Relaxed structures from a DFT study of the aqueous cleavage of the Si-O bond of Si(OH)3-OTi(OH)3 (a cluster model of a silicate of Ti) by HF with H3O⁺; 3 further explicit waters, its parts already together

They can include metastable forms and fragments. Learned potentials proposed many of the starting structures.

The reactants' complex (1 F, 16 H, 11 O, 1 Si and 1 Ti atoms, charge +1, singlet), relaxed in B3LYP-D4 in a continuum of water:
30
pbc="F F F"
O -3.592 -0.81 0.935
Ti -1.839 -0.609 0.681
O -1.268 -1.558 -0.801
O -0.897 -1.225 2.144
O -1.413 1.12 0.437
Si -0.615 2.535 0.333
O -1.469 3.771 0.975
O 0.771 2.543 1.167
O -0.403 2.717 -1.294
F 2.444 0.611 0.782
O 0.11 0.282 -2.511
O 1.263 -2.645 -0.576
O 1.64 -1.494 1.744
O 2.306 -0.395 -1.489
H -4.307 -0.152 0.969
H -1.891 -2.106 -1.308
H -1.296 -1.427 3.007
H -2.325 4.001 0.584
H 1.431 1.81 1.021
H 0.104 3.475 -1.623
H 1.993 -0.572 1.402
H 1.382 -3.574 -0.828
H -0.475 -0.332 -2.015
H -0.118 1.181 -2.177
H 0.311 -2.415 -0.717
H 2.077 -1.34 -1.244
H 0.668 -1.366 2.015
H 1.585 -2.074 0.919
H 1.426 -0.045 -1.946
H 2.398 0.091 -0.586

The products' complex (1 F, 16 H, 11 O, 1 Si and 1 Ti atoms, charge +1, singlet), relaxed in B3LYP-D4 in a continuum of water:
30
pbc="F F F"
O 1.172 0.902 2.211
Ti 0.31 2.246 1.277
O -0.34 3.48 2.407
O 1.532 2.952 0.096
O -0.939 1.473 0.239
Si 1.107 0.363 -2.367
O -0.294 1.182 -2.413
O 0.962 -1.047 -1.548
O 2.362 1.188 -1.77
F 1.457 0.023 -3.896
O 1.516 -1.363 1.014
O -2.144 -0.886 0.508
O -0.517 -2.545 1.933
O -1.439 -2.208 -1.791
H 1.157 0.821 3.179
H -1.261 3.726 2.595
H 2.036 3.768 0.247
H -0.668 1.395 -1.522
H 0.107 -1.548 -1.665
H 2.167 1.885 -1.09
H -1.417 0.604 0.393
H 0.715 -1.921 1.38
H 1.441 -0.456 1.477
H 1.348 -1.219 0.031
H -2.027 -1.339 -0.362
H -3.101 -0.842 0.661
H -0.643 -3.457 1.628
H -1.228 -2.012 1.496
H -1.482 -3.175 -1.721
H -1.887 -1.99 -2.626

An intermediate (1 F, 16 H, 11 O, 1 Si and 1 Ti atoms, charge +1, singlet), relaxed in B3LYP-D4 in a continuum of water:
30
pbc="F F F"
O -2.8 -0.519 -1.662
Ti -1.687 -0.594 -0.037
O -1.427 -2.317 0.621
O -2.254 0.49 1.265
O -0.14 -0.078 -0.567
Si 1.446 0.485 -1.069
O 0.929 0.46 -2.668
O 1.244 1.866 -0.132
O 2.121 -0.904 -0.376
F 3.013 1.005 -1.559
O -0.118 1.803 2.197
O 1.03 -2.196 1.537
O 0.763 -0.481 3.394
O -1.546 0.258 -3.667
H -3.754 -0.328 -1.668
H -2.063 -2.698 1.251
H -1.585 1.099 1.689
H -0.617 0.362 -3.314
H 2.001 2.47 -0.147
H 3.087 -0.967 -0.438
H 1.6 0.738 -3.31
H 0.4 1.908 1.355
H 0.085 -2.368 1.219
H -0.094 2.661 2.647
H 1.497 -1.706 0.763
H 0.947 -1.505 2.309
H 0.486 0.391 3.009
H 1.589 -0.308 3.871
H -2.34 -0.166 -2.549
H -1.815 1.141 -3.965

An intermediate (1 F, 16 H, 11 O, 1 Si and 1 Ti atoms, charge +1, singlet), relaxed in B3LYP-D4 in a continuum of water:
30
pbc="F F F"
O 0.571 -0.293 -2.259
Ti 1.51 -0.989 -0.807
O 3.252 -1.126 -1.21
O 0.823 -2.647 -0.412
O 1.198 0.111 0.557
Si 0.475 1.016 1.733
O -1.163 1.297 1.537
O 1.408 1.796 2.85
O 0.76 2.607 0.672
F 0.154 -0.309 2.737
O -1.098 -2.503 1.525
O -2.152 -0.547 -1.987
O 0.127 2.392 -1.81
O -2.565 -0.693 0.522
H 0.863 -0.472 -3.169
H 4.016 -0.684 -0.804
H -1.177 -0.492 -2.14
H -1.418 2.129 1.112
H 1.55 1.306 3.673
H 1.647 2.998 0.736
H -0.633 -1.913 2.151
H -2.022 -1.499 0.897
H 1.303 -3.476 -0.576
H -0.419 -2.679 0.827
H -2.409 -0.657 -0.5
H -0.817 2.573 -1.945
H 0.248 1.44 -2.045
H 0.521 2.541 -0.323
H -2.108 0.116 0.914
H -2.446 -1.344 -2.455

An intermediate (1 F, 16 H, 11 O, 1 Si and 1 Ti atoms, charge +1, singlet), relaxed in B3LYP-D4 in a continuum of water:
30
pbc="F F F"
O -2.08 -1.964 -1.229
Ti -0.761 -1.14 -0.331
O -1.277 -1.712 1.386
O 0.683 -1.981 -0.913
O 0.391 0.284 0.747
Si 0.167 1.273 2.106
O -1.4 1.707 2.394
O 1.437 1.48 3.144
O -0.218 -0.265 3.129
F 0.532 2.702 1.237
O -1.265 0.566 -1.342
O 0.164 2.74 -1.447
O 0.693 -3.977 -2.641
O 2.286 1.02 -0.871
H -3.035 -1.811 -1.303
H -2.092 -2.225 1.507
H 0.239 2.994 -0.504
H -1.676 2.529 1.963
H 1.983 2.262 2.974
H -0.706 -0.964 2.552
H 1.147 0.581 0.131
H -0.728 1.422 -1.402
H 0.702 -2.732 -1.582
H -1.83 0.5 -2.128
H -0.197 3.508 -1.917
H 1.575 -4.367 -2.759
H 0.432 -3.686 -3.53
H 0.566 -0.698 3.507
H 2.478 0.285 -1.475
H 1.788 1.67 -1.405

An intermediate (1 F, 16 H, 11 O, 1 Si and 1 Ti atoms, charge +1, singlet), relaxed in B3LYP-D4 in a continuum of water:
30
pbc="F F F"
O 2.108 0.092 1.614
Ti 1.197 1.406 0.692
O 0.093 2.3 1.726
O 2.367 2.444 -0.227
O 0.241 0.513 -0.672
Si 0.496 0.012 -2.495
O -1.106 0.417 -2.689
O 0.888 -1.511 -1.882
O 1.7 1.123 -2.683
F 0.666 -0.525 -4.092
O 1.471 -2.22 0.499
O -1.946 -0.421 0.425
O -0.806 -2.64 1.532
O -2.392 1.55 2.297
H 2.071 0.016 2.582
H -0.845 2.073 2.001
H 2.315 3.414 -0.287
H -1.446 0.239 -3.579
H 1.097 -2.176 -2.557
H 1.967 1.682 -1.929
H -0.629 0.134 -0.308
H 0.555 -2.45 0.933
H 1.795 -1.387 0.965
H 1.261 -1.94 -0.467
H -2.699 -0.524 -0.178
H -2.217 0.256 1.091
H -1.232 -3.456 1.225
H -1.335 -1.896 1.149
H -2.561 1.262 3.21
H -3.076 2.213 2.105
